Relaxed structures: R-3c LaCuO3(01-12) on Pm-3m YbHg(110)

2 cells of LaCuO3(01-12) on 3 of YbHg(110), with [01-1-1] along [1-10]; the film is strained by −0.2% and −4.8% in the plane and +2.7% along its normal. The learned potential PET-MAD placed the film on the substrate, for up to three pairs of terminations. DFT then relaxed up to 6 Å on each side of the interface, with the rest of the substrate held and the rest of the film rigid, and the same atoms of each slab alone.

The interface (12 Cu, 15 Hg, 12 La, 36 O and 15 Yb atoms), relaxed in r2SCAN+rVV10:
90
Lattice="0 5.1437 0 -10.9115 0 0 0 0 38.4" pbc="T T F"
Yb -7.274 0.004 7.241
Yb -3.637 0.004 7.241
Yb 0 0.004 7.241
Hg -9.096 2.576 7.442
Hg -5.459 2.576 7.442
Hg -1.822 2.576 7.442
Hg -9.091 0.004 9.917
Hg -5.453 0.004 9.917
Hg -1.816 0.004 9.917
Yb -7.276 2.573 10.056
Yb -3.639 2.573 10.056
Yb -0.001 2.573 10.056
Yb -7.274 0 12.701
Yb -3.637 0 12.701
Yb 0 0 12.701
Hg -9.093 2.572 12.701
Hg -5.456 2.572 12.701
Hg -1.819 2.572 12.701
Hg -9.245 0.028 15.056
Hg -5.237 5.095 15.195
Yb -3.433 2.558 15.286
Yb -7.344 2.616 15.392
Hg -1.646 5.123 15.373
Yb -10.804 2.561 15.788
O -8.959 2.829 16.784
Hg -7.262 0.056 17.195
Hg -5.249 2.29 17.628
Hg -2.155 2.623 18.19
O -9.011 0.511 18.648
Yb -0.105 4.952 18.648
Yb -8.359 2.63 18.966
Yb -4.93 4.826 19.227
O -6.723 3.897 19.88
O -9.956 3.619 20.094
O -3.716 3.322 20.192
O -1.046 0.633 20.378
Cu -0.368 2.35 20.41
Cu -2.446 4.608 20.442
Cu -5.782 2.369 20.48
Cu -8.708 5.14 20.508
O -7.586 1.465 20.722
O -4.684 0.906 20.908
O -0.551 2.451 22.445
O -8.624 4.876 22.381
La -3.163 2.334 22.542
O -2.807 4.806 22.486
O -5.996 2.635 22.564
La -5.931 5.055 22.686
La -8.538 2.434 22.765
La -0.401 4.976 22.775
O -4.295 1.29 24.346
O -9.791 1.273 24.428
O -10.154 3.831 24.541
O -4.724 3.92 24.51
O -7.087 0.963 24.585
Cu -5.854 2.432 24.564
Cu -0.437 2.378 24.574
Cu -3.142 4.937 24.552
Cu -8.63 4.96 24.586
O -1.581 0.884 24.672
O -7.442 3.528 24.727
O -1.988 3.456 24.731
La -8.639 2.353 26.538
La -3.183 2.353 26.538
La -5.894 4.923 26.536
La -0.439 4.923 26.536
O -5.702 2.364 26.568
O -0.247 2.364 26.568
O -8.819 4.947 26.568
O -3.363 4.947 26.568
O -7.455 1.238 28.499
O -2 1.238 28.499
O -7.072 3.811 28.495
O -1.617 3.811 28.495
Cu -5.886 2.336 28.589
Cu -0.43 2.336 28.589
Cu -8.644 4.909 28.589
Cu -3.188 4.909 28.589
O -10.197 0.854 28.748
O -4.741 0.854 28.748
O -9.784 3.424 28.737
O -4.328 3.424 28.737
La -8.528 2.294 30.388
La -3.072 2.294 30.388
La -6.003 4.864 30.391
La -0.547 4.864 30.391
O -6.149 2.359 30.838
O -0.693 2.359 30.838
O -8.376 4.926 30.84
O -2.92 4.926 30.84

The strained slab of R-3c LaCuO3(01-12) alone (12 Cu, 12 La and 36 O atoms), relaxed in r2SCAN+rVV10:
60
Lattice="0 5.1437 0 -10.9115 0 0 0 0 24" pbc="T T F"
Cu -8.135 0.081 6.868
Cu -2.679 0.081 6.868
Cu -10.858 2.653 6.867
Cu -5.402 2.653 6.867
O -6.799 1.396 7.101
O -1.343 1.396 7.101
O -6.738 3.968 7.1
O -1.282 3.968 7.1
O -9.517 1.346 7.17
O -4.061 1.346 7.17
O -9.476 3.917 7.169
O -4.02 3.917 7.168
La -10.869 0.083 8.801
La -5.413 0.083 8.8
La -8.125 2.654 8.8
La -2.669 2.654 8.799
O -8.013 0.063 9.093
O -2.557 0.063 9.092
O -5.525 2.639 9.092
O -0.07 2.639 9.092
O -9.28 1.556 10.876
O -3.825 1.557 10.876
O -9.714 4.129 10.883
O -4.258 4.129 10.883
Cu -8.142 0.056 10.952
Cu -2.687 0.056 10.952
Cu -10.852 2.627 10.952
Cu -5.396 2.627 10.952
O -6.597 1.168 11.133
O -1.141 1.168 11.133
O -6.94 3.741 11.141
O -1.484 3.741 11.141
La -10.858 0.016 12.857
O -8.326 0.04 12.889
La -5.402 0.016 12.857
O -2.871 0.04 12.889
O -10.665 2.6 12.89
La -8.146 2.59 12.859
O -5.21 2.6 12.89
La -2.691 2.59 12.859
O -6.963 1.475 14.821
O -1.507 1.475 14.821
O -6.58 4.048 14.816
O -1.124 4.048 14.816
Cu -8.152 0.002 14.91
Cu -2.696 0.002 14.91
Cu -10.849 2.573 14.91
Cu -5.393 2.573 14.91
O -9.704 1.091 15.07
O -4.248 1.091 15.07
O -9.292 3.661 15.058
O -3.836 3.661 15.058
La -8.036 2.531 16.709
La -2.58 2.531 16.709
La -5.51 5.1 16.713
La -0.055 5.1 16.713
O -7.883 0.019 17.161
O -2.427 0.019 17.161
O -5.656 2.596 17.16
O -0.2 2.596 17.16
